Relaxed structures from a DFT study of interstitial H in amorphous In-Ga oxide (In:Ga = 1:1)

They can include metastable forms and reference structures, such as a clean host or a free molecule. Learned potentials proposed many of the starting structures, and made any amorphous part.

A periodic cell (Ga36HIn36O108, charge +1), relaxed in HSE06:
181
Lattice="13.1988 0 0 0 13.1988 0 0 0 13.1988" pbc="T T T"
O 6.361 3.503 0.111
Ga 7.453 12.265 0.093
In 7.011 7.548 0.245
In 12.371 9.651 0.19
In 4.874 10.028 0.251
Ga 10.525 12.962 0.343
Ga 6.035 1.66 0.483
O 0.637 3.834 0.528
Ga 5.089 4.761 0.521
O 9.018 6.936 0.595
O 2.355 6.178 0.66
O 3.008 9.054 0.665
O 11.809 11.721 0.853
O 1.525 11.885 1.031
O 12.868 1.165 1.33
In 8.852 3.004 1.25
O 6.568 9.235 1.365
O 10.883 3.56 1.49
O 5.831 6.145 1.539
O 9.938 1.023 1.618
In 12.486 4.879 1.645
O 4.827 0.961 1.73
O 4.042 11.186 1.676
Ga 13.182 12.575 1.716
O 3.917 4.036 1.843
O 0.546 9.381 1.794
O 11.996 6.829 1.888
Ga 10.212 7.482 1.862
O 10.755 9.238 1.873
Ga 2.319 10.314 1.878
O 7.13 12.244 1.903
O 7.279 1.957 2.128
Ga 11.544 2.046 2.306
Ga 4.032 2.33 2.611
In 2.878 5.877 2.636
O 8.21 4.287 2.877
Ga 13.156 7.994 2.868
In 5.25 12.268 2.886
Ga 6.923 9.312 3.122
In 8.354 0.307 3.179
O 2.441 1.737 3.349
O 12.91 3.574 3.258
Ga 5.861 6.316 3.409
O 1.065 6.652 3.478
O 9.748 6.925 3.549
O 13.004 12.288 3.504
O 4.201 7.127 3.619
In 10.606 10.289 3.624
Ga 6.912 3.111 3.675
O 2.432 10.166 3.74
O 9.995 12.29 3.688
Ga 1.352 3.118 3.864
O 7.02 7.634 3.876
O 11.321 1.553 4.03
Ga 9.226 5.238 4.025
O 5.639 10.221 4.049
O 5.151 2.539 4.071
O 8.543 9.771 4.129
O 2.537 4.487 4.215
O 12.511 9.035 4.27
Ga 11.531 12.96 4.481
O 8.039 1.933 4.62
O 6.091 4.859 4.568
O 7.047 12.53 4.641
O 4.292 12.903 4.633
In 3.997 8.992 4.721
In 0.696 10.78 4.688
O 10.499 4.408 5.008
In 8.719 7.857 5.215
In 2.594 0.75 5.26
In 12.042 3.038 5.357
O 0.855 2.31 5.505
In 4.269 3.8 5.504
In 1.404 6.232 5.538
O 11.544 11.063 5.451
O 8.438 5.852 5.702
In 7.539 10.792 5.742
O 2.509 8.029 5.791
Ga 5.681 13.048 5.794
O 1.318 12.51 5.926
O 12.008 0.325 6.232
H 12.971 0.128 6.275
O 13.193 4.729 6.3
Ga 7.758 1.891 6.429
In 12.146 9.044 6.449
Ga 6.846 5.254 6.527
O 10.251 8.336 6.512
O 3.271 2.2 6.626
O 4.948 9.552 6.649
O 6.006 1.363 6.732
Ga 9.722 4.352 6.702
O 2.869 5.059 6.69
O 5.466 6.752 6.675
O 0.797 10.118 6.709
O 7.639 8.893 6.842
O 8.054 3.625 6.856
O 0.2 7.415 7.027
O 10.936 2.949 7.166
O 5.441 4.208 7.172
O 9.067 11.296 7.217
O 6.303 11.816 7.173
In 1.554 3.378 7.29
Ga 1.886 8.703 7.432
In 11.034 12.016 7.372
O 3.708 12.593 7.389
Ga 5.998 8.289 7.5
Ga 1.862 11.699 7.508
O 8.788 0.875 7.557
Ga 4.043 6.072 7.697
Ga 4.668 10.992 7.825
In 12.363 5.818 7.979
O 10.3 5.455 8.075
O 2.915 10.253 8.129
In 9.381 9.322 8.2
In 4.516 1.21 8.265
O 11.505 10.153 8.267
Ga 10.217 1.798 8.367
O 7.251 5.587 8.423
O 2.904 7.393 8.38
In 7.834 12.427 8.676
O 0.94 4.801 8.82
O 11.26 0.339 8.857
O 1.069 2.148 9.019
Ga 5.844 4.228 9.024
O 0.917 12.153 9.043
Ga 8.845 6.094 9.091
O 4.436 2.973 9.278
O 5.894 8.207 9.33
O 4.567 5.562 9.418
O 1.121 9.043 9.427
O 6.26 0.38 9.63
O 9.391 7.768 9.566
O 8.263 10.515 9.703
O 4.964 10.82 9.712
O 12.575 6.824 9.836
In 1.508 6.869 9.78
Ga 1.489 0.544 9.858
O 9.598 2.574 9.906
In 12.832 10.448 9.934
O 3.334 0.582 9.983
Ga 0.748 3.635 10.233
In 2.95 9.813 10.241
O 6.794 3.439 10.438
O 8.894 13.11 10.385
Ga 10.728 13.193 10.593
In 6.603 9.662 10.663
O 11.162 11.418 10.739
In 7.781 1.609 10.786
In 4.942 6.956 10.826
O 8.892 5.457 10.856
In 4.841 12.638 11.029
O 12.37 3.184 11.08
In 3.891 2.632 11.195
O 2.934 7.809 11.202
In 10.454 3.943 11.256
O 1.097 5.466 11.379
In 9.541 10.365 11.507
O 1.853 2.938 11.598
O 0.967 0.288 11.653
Ga 12.707 6.496 11.66
O 3.218 11.278 11.731
Ga 7.42 4.473 11.827
In 9.697 7.275 11.755
O 8.13 8.803 11.933
O 0.474 10.516 11.868
O 10.98 8.918 12.014
O 6.361 5.972 12.113
O 5.436 8.556 12.099
O 11.203 0.821 12.168
O 4.861 1.195 12.229
O 11.207 5.712 12.249
O 3.877 4.513 12.3
O 6.177 11.361 12.256
Ga 1.574 11.88 12.372
O 8.842 3.402 12.461
In -0.001 1.963 12.597
O 0.295 7.826 12.636
O 7.452 0.846 12.767
Ga 2.047 4.607 12.771
Ga 2.099 7.785 12.951
O 9.192 11.762 13.028

A periodic cell (Ga36HIn36O108, charge +1), relaxed in r2SCAN:
181
Lattice="13.1988 0 0 0 13.1988 0 0 0 13.1988" pbc="T T T"
O 6.383 3.514 0.124
Ga 7.444 12.259 0.129
In 7.026 7.56 0.249
In 12.344 9.66 0.254
In 4.869 10.029 0.252
Ga 10.507 12.975 0.377
Ga 6.044 1.664 0.497
Ga 5.11 4.784 0.502
O 0.657 3.825 0.552
O 9.042 6.928 0.554
O 2.335 6.18 0.658
O 3.013 9.038 0.69
O 11.783 11.724 0.887
O 1.489 11.889 1.019
In 8.841 2.995 1.244
O 12.864 1.173 1.363
O 6.591 9.262 1.359
O 10.877 3.553 1.486
O 5.836 6.164 1.541
In 12.483 4.883 1.638
O 4.01 11.234 1.628
O 4.817 0.949 1.716
O 9.928 1.018 1.666
Ga 13.167 12.587 1.741
O 3.912 4.036 1.805
Ga 10.209 7.468 1.846
O 10.73 9.241 1.792
O 0.549 9.383 1.82
O 11.997 6.845 1.861
Ga 2.315 10.335 1.867
O 7.138 12.224 1.941
O 7.26 1.956 2.14
Ga 11.548 2.059 2.354
Ga 4.028 2.33 2.584
In 2.881 5.864 2.627
O 8.2 4.307 2.855
Ga 13.165 7.976 2.867
In 5.237 12.258 2.887
Ga 6.924 9.357 3.128
In 8.356 0.318 3.21
O 2.429 1.726 3.303
O 12.879 3.548 3.258
Ga 5.862 6.329 3.412
O 1.042 6.616 3.466
O 9.746 6.924 3.531
O 12.951 12.26 3.518
O 4.192 7.111 3.634
In 10.654 10.284 3.598
Ga 6.902 3.126 3.673
O 2.433 10.178 3.727
Ga 1.338 3.099 3.839
O 9.971 12.261 3.784
O 7.004 7.665 3.88
Ga 9.236 5.228 4.013
O 5.588 10.252 3.986
O 11.297 1.526 4.071
O 5.138 2.535 4.056
O 8.574 9.779 4.112
O 2.52 4.471 4.208
O 12.455 9.016 4.242
O 8.058 1.972 4.622
O 6.096 4.858 4.56
O 4.299 12.897 4.626
Ga 11.516 12.936 4.568
In 3.999 9.001 4.708
In 0.698 10.773 4.694
O 7.067 12.549 4.689
O 10.511 4.405 5.003
In 2.611 0.76 5.235
In 8.708 7.86 5.201
In 12.047 3.013 5.383
O 0.869 2.286 5.489
In 4.265 3.796 5.495
In 1.405 6.215 5.535
O 11.599 11.053 5.521
O 8.445 5.845 5.694
O 2.488 8.037 5.763
In 7.754 10.892 5.769
O 1.36 12.489 5.886
Ga 5.648 12.977 5.851
H 13.027 0.171 6.29
O 12.052 0.331 6.296
O 13.195 4.7 6.315
Ga 7.743 1.888 6.427
In 12.145 9.012 6.447
Ga 6.849 5.253 6.518
O 10.251 8.282 6.508
O 3.279 2.198 6.629
O 5.492 6.768 6.644
O 4.916 9.539 6.649
O 6 1.346 6.718
Ga 9.715 4.349 6.694
O 2.877 5.071 6.688
O 0.79 10.103 6.713
O 7.658 8.937 6.828
O 8.043 3.626 6.871
O 0.21 7.391 7.03
O 10.934 2.955 7.18
O 5.436 4.219 7.165
O 6.372 11.764 7.203
In 1.568 3.383 7.294
O 9.211 11.329 7.276
O 3.807 12.587 7.344
Ga 1.9 8.712 7.419
Ga 6.018 8.31 7.48
Ga 1.868 11.716 7.498
In 11.255 11.958 7.537
O 8.775 0.888 7.571
Ga 4.067 6.093 7.676
Ga 4.693 10.969 7.842
In 12.348 5.822 7.995
O 10.289 5.443 8.085
O 2.905 10.27 8.142
In 9.381 9.307 8.194
In 4.536 1.215 8.27
O 11.508 9.998 8.339
Ga 10.213 1.793 8.369
O 7.235 5.593 8.425
O 2.937 7.422 8.363
In 7.872 12.44 8.694
O 0.944 4.853 8.836
O 11.302 0.385 8.901
O 0.91 12.274 8.931
O 1.09 2.205 9.03
Ga 5.839 4.233 9.021
Ga 8.832 6.078 9.093
O 4.407 3.002 9.25
O 5.919 8.198 9.315
O 4.553 5.569 9.408
O 1.098 8.993 9.442
O 6.28 0.392 9.649
O 9.393 7.751 9.568
O 8.243 10.51 9.684
O 4.953 10.822 9.731
Ga 1.485 0.56 9.822
In 1.539 6.846 9.767
O 9.585 2.577 9.902
O 12.55 6.895 9.867
O 3.342 0.604 9.99
In 12.535 9.848 10.216
Ga 0.768 3.66 10.251
In 2.873 9.852 10.254
O 6.764 3.437 10.449
O 8.928 13.085 10.441
Ga 10.779 0 10.623
In 6.59 9.665 10.659
O 11.161 11.41 10.71
In 7.799 1.607 10.815
In 4.932 6.955 10.83
O 8.896 5.45 10.861
In 4.836 12.643 11.039
O 12.383 3.191 11.084
In 3.911 2.644 11.184
O 2.927 7.813 11.214
In 10.461 3.935 11.255
O 1.102 5.456 11.388
In 9.497 10.446 11.484
O 0.942 0.297 11.629
O 1.872 2.945 11.623
Ga 12.722 6.47 11.678
In 9.721 7.296 11.716
O 3.188 11.295 11.749
Ga 7.426 4.472 11.825
O 11.1 8.97 11.798
O 8.175 8.835 11.944
O 0.464 10.454 11.914
O 6.372 5.974 12.118
O 5.457 8.547 12.107
O 11.202 0.837 12.209
O 4.891 1.213 12.229
O 3.9 4.561 12.27
O 11.209 5.713 12.277
O 6.185 11.363 12.262
Ga 1.516 11.885 12.348
O 8.838 3.36 12.437
In 0.005 1.964 12.618
O 0.277 7.829 12.647
O 7.477 0.842 12.808
Ga 2.07 4.598 12.785
Ga 2.09 7.795 12.955
O 9.19 11.748 13.088

A periodic cell (Ga36HIn36O108, charge +1), relaxed in HSE06:
181
Lattice="13.1988 0 0 0 13.1988 0 0 0 13.1988" pbc="T T T"
O 6.362 3.514 0.118
Ga 7.424 12.273 0.114
In 7.036 7.547 0.247
In 12.342 9.656 0.257
In 4.901 10.002 0.281
Ga 10.496 12.964 0.375
Ga 6.031 1.673 0.483
O 0.638 3.832 0.545
Ga 5.097 4.781 0.516
O 9.051 6.952 0.551
O 2.34 6.182 0.666
O 3.021 9.047 0.661
O 11.762 11.712 0.896
O 1.462 11.877 0.993
In 8.857 2.997 1.27
O 12.857 1.161 1.35
O 6.606 9.238 1.368
O 10.886 3.541 1.536
O 5.855 6.155 1.544
O 3.996 11.25 1.577
O 4.815 0.981 1.72
O 9.928 1.008 1.667
In 12.497 4.854 1.691
Ga 13.153 12.573 1.734
O 3.912 4.055 1.835
O 10.751 9.223 1.817
O 0.554 9.354 1.798
Ga 2.309 10.333 1.834
O 11.998 6.81 1.884
Ga 10.218 7.455 1.854
O 7.105 12.246 1.926
O 7.274 1.959 2.135
Ga 11.543 2.025 2.359
Ga 4.033 2.35 2.605
In 2.875 5.867 2.638
O 8.217 4.289 2.887
Ga 13.165 7.968 2.866
In 5.2 12.259 2.855
Ga 6.911 9.36 3.145
In 8.338 0.299 3.208
O 2.45 1.74 3.349
O 12.91 3.546 3.29
Ga 5.863 6.335 3.416
O 1.048 6.619 3.483
O 9.726 6.922 3.531
O 12.938 12.231 3.509
O 4.192 7.117 3.616
In 10.651 10.286 3.598
Ga 6.915 3.114 3.678
O 2.427 10.174 3.694
O 9.972 12.261 3.769
Ga 1.358 3.105 3.892
O 6.99 7.678 3.903
O 5.528 10.247 3.916
Ga 9.236 5.232 4.039
O 11.339 1.512 4.082
O 5.148 2.568 4.064
O 8.567 9.783 4.123
O 2.535 4.483 4.228
O 12.471 9.026 4.234
O 8.042 1.935 4.623
O 6.102 4.876 4.572
O 4.34 12.918 4.613
Ga 11.516 12.917 4.572
In 3.983 9.002 4.688
In 0.712 10.769 4.675
O 7.103 12.508 4.707
O 10.517 4.408 5.018
In 8.704 7.865 5.205
In 2.655 0.761 5.255
In 12.052 3.022 5.388
O 0.867 2.302 5.529
In 4.275 3.81 5.51
In 1.41 6.222 5.547
O 11.566 11.039 5.512
O 8.45 5.861 5.706
O 2.49 8.041 5.758
In 7.822 10.903 5.801
O 1.405 12.479 5.847
Ga 5.68 12.953 5.847
H 13.038 0.151 6.286
O 12.067 0.282 6.301
O 0.001 4.72 6.326
Ga 7.741 1.884 6.431
In 12.142 9.022 6.426
Ga 6.854 5.254 6.519
O 10.246 8.315 6.494
O 3.284 2.212 6.634
O 4.918 9.544 6.633
O 6.006 1.322 6.721
Ga 9.729 4.337 6.707
O 2.879 5.076 6.703
O 5.498 6.768 6.673
O 0.788 10.111 6.689
O 8.051 3.627 6.834
O 7.668 8.949 6.836
O 0.203 7.409 7.018
O 10.922 2.925 7.172
O 5.445 4.219 7.173
O 6.392 11.747 7.208
In 1.566 3.399 7.303
O 9.234 11.334 7.313
O 3.826 12.591 7.332
Ga 1.893 8.719 7.408
Ga 6.021 8.326 7.471
Ga 1.876 11.721 7.474
O 8.75 0.897 7.598
In 11.279 11.941 7.557
Ga 4.069 6.099 7.69
Ga 4.696 10.969 7.83
In 12.363 5.845 7.996
O 10.313 5.436 8.087
O 2.9 10.275 8.121
In 9.393 9.305 8.201
In 4.548 1.219 8.268
O 11.523 9.985 8.333
Ga 10.203 1.784 8.383
O 7.256 5.573 8.423
O 2.917 7.419 8.357
In 7.867 12.433 8.706
O 0.928 4.864 8.847
O 11.282 0.371 8.904
O 0.909 12.325 8.87
O 1.089 2.231 9.03
Ga 5.851 4.238 9.029
Ga 8.846 6.07 9.091
O 4.448 2.987 9.277
O 5.92 8.214 9.309
O 4.57 5.578 9.415
O 1.104 9.013 9.453
O 9.405 7.745 9.555
O 6.269 0.373 9.653
O 8.235 10.505 9.693
O 4.94 10.816 9.723
Ga 1.484 0.578 9.802
In 1.544 6.861 9.775
O 9.586 2.573 9.919
O 12.574 6.923 9.86
O 3.338 0.616 9.969
In 12.515 9.812 10.224
In 2.884 9.851 10.229
Ga 0.749 3.669 10.257
O 6.797 3.44 10.448
O 8.914 13.095 10.433
Ga 10.761 13.173 10.621
In 6.583 9.673 10.657
O 11.12 11.379 10.672
In 7.776 1.598 10.793
In 4.954 6.972 10.819
O 8.888 5.454 10.857
In 4.808 12.641 11.033
O 12.37 3.202 11.103
In 3.887 2.635 11.188
O 2.944 7.815 11.204
In 10.446 3.942 11.259
O 1.102 5.468 11.387
In 9.487 10.428 11.493
O 0.932 0.31 11.605
O 1.856 2.951 11.619
Ga 12.724 6.482 11.671
In 9.714 7.293 11.709
O 3.133 11.318 11.683
Ga 7.423 4.471 11.838
O 11.092 8.963 11.81
O 8.171 8.825 11.93
O 0.397 10.479 11.912
O 6.368 5.977 12.116
O 5.469 8.552 12.106
O 11.204 0.799 12.202
O 4.869 1.205 12.222
O 11.196 5.735 12.22
O 3.882 4.526 12.3
O 6.16 11.364 12.264
Ga 1.481 11.888 12.319
O 8.851 3.416 12.487
In 13.197 1.96 12.609
O 0.29 7.834 12.633
O 7.455 0.851 12.785
Ga 2.055 4.602 12.789
Ga 2.1 7.787 12.948
O 9.167 11.755 13.071

A periodic cell (Ga36HIn36O108, charge +1), relaxed in r2SCAN:
181
Lattice="13.1988 0 0 0 13.1988 0 0 0 13.1988" pbc="T T T"
O 6.33 3.525 0.089
Ga 7.424 12.278 0.079
In 7.014 7.578 0.247
In 4.89 10.039 0.244
In 12.325 9.683 0.252
Ga 10.474 12.971 0.443
Ga 6.021 1.687 0.46
Ga 5.085 4.81 0.488
O 9.019 6.924 0.531
O 0.642 3.829 0.556
O 2.301 6.197 0.648
O 3.024 9.051 0.647
O 1.412 11.867 0.934
O 11.717 11.707 0.991
In 8.869 3.017 1.277
O 12.849 1.183 1.364
O 6.598 9.281 1.35
O 5.815 6.176 1.544
O 3.96 11.31 1.506
O 10.895 3.543 1.589
O 4.791 0.983 1.659
O 9.916 1.015 1.722
O 10.712 9.215 1.736
Ga 13.155 12.603 1.747
O 3.876 4.035 1.777
In 12.534 4.852 1.758
O 11.989 6.814 1.789
Ga 10.202 7.437 1.818
O 0.553 9.349 1.774
Ga 2.305 10.356 1.798
O 7.119 12.246 1.892
O 7.251 1.986 2.114
Ga 11.555 2.021 2.436
Ga 4.013 2.331 2.581
In 2.88 5.817 2.611
Ga 13.189 7.912 2.798
In 5.2 12.267 2.812
O 8.191 4.345 2.85
Ga 6.897 9.404 3.137
In 8.315 0.339 3.208
O 2.442 1.697 3.338
O 12.899 3.484 3.318
Ga 5.844 6.351 3.417
O 0.995 6.485 3.395
O 9.731 6.943 3.51
In 10.64 10.3 3.489
O 12.959 12.323 3.522
O 4.154 7.091 3.631
Ga 6.903 3.153 3.656
O 2.417 10.195 3.654
O 5.471 10.27 3.846
Ga 1.355 3.04 3.917
O 6.964 7.706 3.885
O 9.876 12.256 3.881
O 5.143 2.585 4.019
Ga 9.235 5.25 4.015
O 8.566 9.801 4.083
O 11.335 1.457 4.157
O 2.522 4.44 4.228
O 12.528 8.884 4.198
O 4.37 12.981 4.532
O 8.079 2.012 4.597
O 6.102 4.889 4.57
In 0.649 10.731 4.592
In 3.969 9.019 4.66
O 7.088 12.546 4.688
Ga 11.479 12.841 4.669
O 10.52 4.428 4.997
In 8.679 7.897 5.184
In 2.678 0.707 5.272
O 11.614 10.932 5.303
In 12.04 3.021 5.406
In 4.271 3.801 5.491
In 1.398 6.207 5.501
O 0.847 2.244 5.558
O 8.456 5.876 5.693
O 2.457 8.048 5.707
In 8.059 11.062 5.768
O 1.412 12.424 5.823
Ga 5.656 12.95 5.864
O 13.193 4.715 6.312
In 12.109 8.986 6.34
O 11.986 0.124 6.437
H 12.96 0.196 6.396
Ga 7.764 1.915 6.404
Ga 6.855 5.275 6.506
O 10.243 8.226 6.496
O 3.284 2.22 6.619
O 5.534 6.81 6.629
O 4.889 9.55 6.612
O 6.038 1.375 6.671
Ga 9.718 4.389 6.69
O 2.873 5.105 6.693
O 0.744 10.064 6.652
O 7.703 9.017 6.806
O 8.047 3.658 6.852
O 0.226 7.4 7.009
O 4.081 12.668 7.146
O 10.92 2.983 7.186
O 5.42 4.265 7.166
O 6.521 11.714 7.188
In 1.572 3.409 7.289
Ga 6.057 8.379 7.432
Ga 1.884 8.698 7.38
O 9.43 11.385 7.359
Ga 1.622 11.591 7.431
O 8.773 0.931 7.589
Ga 4.105 6.123 7.642
Ga 4.722 11.012 7.759
In 12.342 5.88 7.984
In 11.503 11.966 8.04
O 10.298 5.457 8.109
O 2.883 10.4 8.059
In 4.579 1.24 8.234
In 9.424 9.325 8.164
O 2.983 7.469 8.328
O 11.601 9.863 8.311
Ga 10.183 1.855 8.397
O 7.227 5.6 8.423
O 0.632 12.356 8.75
In 7.905 12.453 8.676
O 0.899 4.893 8.847
O 1.052 2.243 9.007
Ga 5.823 4.254 9.017
O 11.364 0.609 9.059
Ga 8.817 6.104 9.087
O 4.385 3.006 9.24
O 5.934 8.222 9.277
O 4.531 5.586 9.396
O 1.185 9.013 9.385
O 6.26 0.395 9.625
O 9.405 7.774 9.552
O 8.238 10.521 9.649
Ga 1.4 0.562 9.73
In 1.594 6.842 9.742
O 4.94 10.82 9.668
O 3.259 0.497 9.818
O 9.493 2.647 9.905
O 12.588 7.059 9.867
Ga 0.724 3.668 10.248
In 12.519 9.559 10.214
In 2.971 9.831 10.162
O 11.115 11.437 10.389
O 8.91 13.113 10.449
O 6.711 3.461 10.467
In 6.594 9.688 10.631
Ga 10.748 0.051 10.688
In 7.73 1.618 10.777
In 4.961 6.974 10.8
O 8.835 5.483 10.855
In 4.767 12.65 10.98
O 12.345 3.205 11.1
In 3.898 2.704 11.18
In 10.42 3.979 11.237
O 2.948 7.803 11.188
O 1.076 5.468 11.372
In 9.504 10.498 11.401
O 0.884 0.301 11.541
O 1.847 2.955 11.61
Ga 12.724 6.497 11.664
In 9.676 7.33 11.699
O 3.111 11.299 11.653
Ga 7.407 4.488 11.838
O 11.059 9.019 11.788
O 8.172 8.882 11.931
O 0.3 10.505 11.853
O 6.343 5.989 12.131
O 5.458 8.573 12.078
O 4.855 1.218 12.161
O 11.171 5.776 12.167
O 6.157 11.387 12.212
O 11.201 0.807 12.281
O 3.864 4.592 12.259
Ga 1.44 11.872 12.255
O 8.839 3.434 12.486
In 13.188 1.97 12.618
O 0.288 7.885 12.578
O 7.452 0.867 12.775
Ga 2.037 4.612 12.783
Ga 2.098 7.803 12.928
O 9.183 11.769 13.035

A periodic cell (Ga36HIn36O108, charge +1), relaxed in HSE06:
181
Lattice="13.1988 0 0 0 13.1988 0 0 0 13.1988" pbc="T T T"
O 6.312 3.532 0.05
Ga 7.408 12.3 0.069
In 7.001 7.572 0.227
In 4.885 10.033 0.24
In 12.343 9.63 0.264
Ga 6.017 1.708 0.451
Ga 5.069 4.799 0.482
O 8.999 6.93 0.506
Ga 10.458 12.99 0.485
O 0.652 3.84 0.573
O 2.373 6.191 0.642
O 2.996 9.078 0.625
O 1.343 11.829 0.913
O 11.596 11.691 1.227
In 8.911 3.062 1.317
O 6.575 9.266 1.33
O 12.817 1.164 1.353
O 5.818 6.165 1.527
O 3.942 11.331 1.46
O 4.804 1.006 1.667
O 9.906 1.057 1.736
O 10.931 3.569 1.676
O 10.708 9.148 1.665
O 3.897 4.016 1.788
O 11.987 6.78 1.816
Ga 10.2 7.375 1.795
Ga 2.297 10.368 1.788
Ga 13.145 12.602 1.791
In 12.617 4.84 1.867
O 0.496 9.355 1.854
O 7.098 12.279 1.886
O 7.26 2.039 2.106
Ga 11.571 2.021 2.478
Ga 4.022 2.325 2.622
In 2.913 5.765 2.619
Ga 0.021 7.842 2.818
In 5.163 12.271 2.787
O 8.211 4.365 2.875
Ga 6.857 9.408 3.12
In 10.429 10.508 3.137
In 8.261 0.397 3.214
O 0.98 6.306 3.301
O 2.469 1.675 3.398
O 12.942 3.428 3.36
Ga 5.845 6.364 3.402
O 9.731 6.945 3.5
O 4.151 7.102 3.598
O 2.447 10.212 3.633
O 13.113 12.41 3.576
Ga 6.902 3.194 3.663
O 5.426 10.27 3.801
O 6.962 7.721 3.869
O 9.845 12.35 3.864
O 5.158 2.61 4.039
Ga 1.392 3.016 3.992
Ga 9.242 5.263 4.048
O 8.521 9.846 4.016
O 11.379 1.426 4.196
O 2.577 4.401 4.242
O 13.04 8.537 4.462
In 0.648 10.641 4.544
O 4.406 12.993 4.527
O 8.056 2.036 4.605
O 6.108 4.914 4.56
Ga 11.523 12.776 4.605
In 3.955 9.019 4.651
O 7.114 12.55 4.706
O 11.627 10.715 4.865
O 10.529 4.431 5.015
In 8.692 7.931 5.137
In 2.71 0.668 5.316
In 12.051 3.024 5.422
In 4.269 3.805 5.512
In 1.327 6.284 5.479
O 0.839 2.273 5.629
O 8.456 5.915 5.692
O 2.501 8.027 5.744
In 8.061 11.06 5.765
O 1.435 12.402 5.841
Ga 5.681 12.96 5.868
O 13.183 4.767 6.311
In 12.093 8.966 6.283
H 12.999 13.112 6.341
Ga 7.765 1.938 6.414
O 12.026 13.021 6.399
Ga 6.858 5.299 6.501
O 10.23 8.251 6.472
O 3.283 2.225 6.628
O 5.524 6.821 6.641
O 4.897 9.573 6.591
O 6.052 1.375 6.689
Ga 9.74 4.387 6.703
O 2.846 5.133 6.693
O 0.691 10.079 6.66
O 8.067 3.68 6.843
O 7.706 9.03 6.767
O 0.243 7.42 7.091
O 4.11 12.689 7.138
O 10.917 2.961 7.191
O 5.439 4.264 7.153
O 6.531 11.712 7.19
In 1.574 3.446 7.299
O 9.44 11.372 7.339
Ga 6.06 8.399 7.407
Ga 1.845 8.7 7.381
Ga 1.574 11.572 7.446
O 8.754 0.952 7.616
Ga 4.071 6.161 7.631
Ga 4.708 11.024 7.744
In 12.354 5.898 8.004
O 2.869 10.404 8.038
O 10.321 5.461 8.112
In 9.418 9.325 8.146
In 11.489 11.944 8.148
In 4.583 1.257 8.232
O 11.588 9.845 8.307
Ga 10.166 1.864 8.423
O 7.236 5.612 8.41
O 2.966 7.497 8.355
In 7.898 12.453 8.667
O 0.634 12.364 8.78
O 0.868 4.901 8.873
O 1.053 2.264 9.012
Ga 5.826 4.274 9.008
O 11.346 0.613 9.07
Ga 8.823 6.106 9.076
O 4.42 3.006 9.264
O 5.945 8.259 9.256
O 4.542 5.611 9.371
O 1.181 9.045 9.42
O 9.396 7.781 9.53
O 6.246 0.385 9.625
O 8.239 10.533 9.648
Ga 1.4 0.581 9.733
O 4.92 10.829 9.659
O 3.259 0.527 9.815
In 1.585 6.86 9.751
O 12.605 7.092 9.898
O 9.51 2.631 9.959
In 2.979 9.833 10.135
In 12.499 9.518 10.212
Ga 0.697 3.665 10.259
O 6.759 3.479 10.438
O 11.074 11.447 10.373
O 8.885 13.128 10.439
In 6.591 9.713 10.619
Ga 10.711 0.065 10.702
In 7.69 1.613 10.753
O 8.838 5.493 10.839
In 4.983 7.003 10.759
In 4.741 12.656 10.975
O 12.332 3.215 11.143
In 3.87 2.686 11.178
O 2.962 7.804 11.178
In 10.41 3.999 11.263
O 1.076 5.488 11.387
In 9.497 10.496 11.407
O 0.887 0.32 11.546
O 1.828 2.961 11.61
O 3.052 11.311 11.604
Ga 12.731 6.512 11.688
In 9.661 7.339 11.678
Ga 7.406 4.498 11.837
O 11.048 9.017 11.784
O 8.166 8.894 11.913
O 0.187 10.543 11.873
O 11.158 5.815 12.13
O 6.338 6.009 12.098
O 5.455 8.594 12.053
O 4.838 1.214 12.156
O 6.137 11.399 12.212
Ga 1.393 11.866 12.233
O 11.223 0.741 12.303
O 3.852 4.548 12.266
O 8.857 3.519 12.549
In 0 1.979 12.636
O 0.313 7.882 12.619
O 7.434 0.881 12.754
Ga 2.035 4.615 12.784
Ga 2.138 7.776 12.917
O 9.174 11.782 13.04
